Relaxed point defects in CoGa2S4 (I-4)

Each is one defect in a periodic cell, named by the atoms that it adds and removes. Nearby atoms may have rearranged, and its site needn't be the most stable one. Unless it was free, the lattice is the bulk crystal's, which may come from another functional.

One Co vacancy (Co9Ga20S40, net moment 3.1 μB), relaxed in r2SCAN:
69
Lattice="0 5.2747 10.401 -5.2747 10.5493 0 -2.6373 -18.4613 5.2005" pbc="T T T"
S -1.315 1.274 1.288
S -3.957 3.996 1.314
Ga -5.276 2.648 2.601
Ga -5.224 7.938 2.557
S -3.947 -9.25 3.891
S -1.349 -6.58 3.891
S -3.909 -3.96 3.875
S -6.61 -1.299 3.868
S -1.329 -1.308 3.867
S -3.923 1.307 3.869
S -1.341 3.978 3.882
S -3.934 6.568 3.881
Co -2.62 -13.194 5.198
Co -2.648 -7.922 5.207
Ga -5.304 -5.297 5.151
Co -2.621 -2.63 5.195
Ga -5.272 0.004 5.196
Co -2.638 2.651 5.203
Ga -5.269 5.275 5.213
Co -2.645 7.896 5.215
Ga -5.273 10.557 5.185
Ga -5.301 -10.522 5.265
S -3.96 -11.913 6.526
S -6.609 -9.185 6.488
S -3.989 -6.619 6.517
S -6.561 -3.931 6.523
S -1.299 -3.928 6.536
S -3.97 -1.344 6.519
S -6.576 1.338 6.533
S -1.3 1.352 6.527
S -3.977 3.927 6.535
S -3.982 9.212 6.53
Ga -2.685 -15.844 7.744
Ga -2.641 -10.567 7.81
Ga -2.652 -5.279 7.792
Ga -2.646 0.013 7.798
Ga -2.601 5.22 7.87
S -3.99 -9.221 9.081
S -6.582 -6.588 9.071
S -3.988 -3.934 9.074
S -6.569 -1.344 9.093
S -1.301 -1.334 9.077
S -3.997 1.322 9.087
S -6.579 3.94 9.081
S -1.256 3.923 9.09
S -3.974 6.616 9.081
S -3.985 11.889 9.105
Ga -2.604 2.672 10.348
Ga -2.643 -13.194 10.427
Ga -2.647 -7.915 10.408
Co -5.289 -5.264 10.406
Ga -2.65 -2.635 10.409
Co -5.271 -0.011 10.417
Co -5.27 5.283 10.397
Ga -2.606 7.881 10.447
Co -5.292 10.555 10.403
S -3.955 -11.857 11.743
S -3.947 -6.565 11.732
S -6.602 -3.97 11.748
S -1.337 -3.979 11.727
S -3.932 -1.296 11.741
S -6.615 1.289 11.736
S -1.34 1.301 11.717
S -3.933 3.983 11.707
Ga -5.283 -7.911 13.018
Ga -5.254 2.637 12.993
Ga -5.316 -2.586 13.07
S -3.936 -9.244 14.288
S -6.649 -1.262 14.275

One Ga vacancy (Co10Ga19S40, net moment 1 μB), relaxed in r2SCAN:
69
Lattice="0 5.2747 10.401 -5.2747 10.5493 0 -2.6373 -18.4613 5.2005" pbc="T T T"
S -1.096 1.513 1.216
S -3.891 3.948 1.313
Ga -5.244 2.629 2.59
Ga -5.28 7.944 2.59
S -1.356 -1.246 3.847
S -3.938 6.576 3.844
S -3.879 -9.27 3.925
S -1.333 -6.595 3.871
S -3.934 -3.965 3.858
S -6.625 -1.282 3.853
S -3.915 1.274 3.881
S -0.798 3.378 4.031
Co -2.618 -13.229 5.136
Ga -5.252 -10.561 5.236
Ga -5.345 -5.21 5.2
Co -2.635 -2.624 5.176
Ga -5.286 -0.013 5.206
Co -2.592 2.556 5.221
Ga -5.278 5.276 5.177
Ga -5.387 10.627 5.247
Co -2.625 -7.902 5.253
S -6.845 -4.107 6.445
S -3.977 9.287 6.431
S -3.962 -11.942 6.531
S -6.574 -9.179 6.519
S -4.014 -6.579 6.525
S -1.291 -3.923 6.508
S -4.018 -1.396 6.531
S -3.937 3.919 6.456
S -6.553 1.326 6.564
S -1.378 1.297 6.676
Ga -2.633 -10.597 7.795
Ga -2.652 -5.26 7.776
Ga -2.641 5.25 7.791
Ga -2.718 -0.081 7.873
S -3.968 -9.211 9.043
S -6.566 3.954 9.041
S -3.977 6.626 9.02
S -3.984 -3.911 9.069
S -6.569 -1.392 9.089
S -1.292 -1.369 9.099
S -4.022 1.32 9.11
S -1.296 3.926 9.071
S -3.985 11.911 9.091
S -7.147 -6.01 9.213
Ga -2.572 7.89 10.343
Co -5.274 -10.544 10.357
Ga -2.631 -7.898 10.368
Co -5.336 -5.193 10.382
Ga -2.625 -2.658 10.433
Co -5.305 -0.026 10.438
Ga -2.641 2.628 10.4
Co -5.259 5.288 10.371
Co -5.254 10.537 10.417
Ga -2.543 -13.271 10.477
S -3.953 -11.913 11.65
S -3.99 -6.538 11.626
S -1.322 -4.007 11.743
S -3.9 -1.286 11.748
S -6.634 1.319 11.731
S -1.332 1.3 11.734
S -3.92 4.001 11.712
S -6.54 -3.97 11.87
Ga -5.299 -7.857 12.966
Ga -5.267 2.659 12.99
Ga -5.188 -2.611 13.077
S -3.954 -9.217 14.166
S -6.595 -1.289 14.238
Co -2.644 -13.157 15.584
